Relaxed surfaces of La2Ni4CuGe3 (P-4m2)

Miller indices refer to the conventional cell with roughly a = 4.2 Å, c = 9.7 Å. A slab's termination, or an adsorbate's site, needn't be the most stable one. Unless it was free, the lattice is the bulk crystal's, which may come from another functional.

A (112) slab with CO added as an adsorbate (1 C, 3 Cu, 9 Ge, 6 La, 12 Ni and 1 O atoms), relaxed in RPBE with the first 18 atoms held:
32
Lattice="6.0129 0 0 0 11.4663 0 0 0 22.04" pbc="T T F"
Ge 1.533 10.174 6.781
Ni 1.598 4.208 6.88
Cu 5.757 2.608 7.015
Ge 3.191 2.519 7.211
La 4.465 5.627 7.248
La 4.545 11.127 7.317
Ni 2.784 8.329 7.545
Ni 0.2 8.352 7.527
Ni 1.476 0.888 7.688
Ge 1.467 6.379 7.805
Ni 4.587 2.815 9.161
Ge 4.503 8.557 9.173
La 1.49 3.814 9.605
Ge 0.096 1.003 9.77
Cu 2.918 1.003 9.77
Ni 0.006 6.737 9.77
Ni 2.958 6.737 9.77
La 1.49 9.659 9.935
Ge 4.497 4.909 10.377
Ni 4.584 10.655 10.41
Ge 1.482 7.127 11.727
Ni 1.49 1.104 11.837
Ni 0.212 5.136 11.988
Ni 2.772 5.144 11.99
La 4.523 2.309 12.215
La 4.475 7.864 12.344
Ge 3.123 10.851 12.355
Cu 5.777 10.851 12.534
Ge 1.512 3.288 12.742
Ni 1.549 9.177 13.033
C 1.049 8.911 14.706
O 0.729 8.726 15.813

A (112) slab (3 Cu, 9 Ge, 6 La and 12 Ni atoms), relaxed in RPBE with the first 18 atoms held:
30
Lattice="6.0129 0 0 0 11.4663 0 0 0 22.04" pbc="T T F"
Ge 1.533 10.174 6.781
Ni 1.598 4.208 6.88
Cu 5.757 2.608 7.015
Ge 3.191 2.519 7.211
La 4.465 5.627 7.248
La 4.545 11.127 7.317
Ni 2.784 8.329 7.545
Ni 0.2 8.352 7.527
Ni 1.476 0.888 7.688
Ge 1.467 6.379 7.805
Ni 4.587 2.815 9.161
Ge 4.503 8.557 9.173
La 1.49 3.814 9.605
Ge 0.096 1.003 9.77
Cu 2.918 1.003 9.77
Ni 0.006 6.737 9.77
Ni 2.958 6.737 9.77
La 1.49 9.659 9.935
Ge 4.504 4.912 10.365
Ni 4.585 10.659 10.382
Ge 1.465 7.09 11.736
Ni 1.477 1.122 11.848
Ni 0.197 5.119 12.017
Ni 2.785 5.141 11.995
La 4.545 2.342 12.226
La 4.462 7.845 12.288
Ge 3.186 10.952 12.33
Cu 5.767 10.865 12.521
Ni 1.602 9.256 12.676
Ge 1.533 3.298 12.76
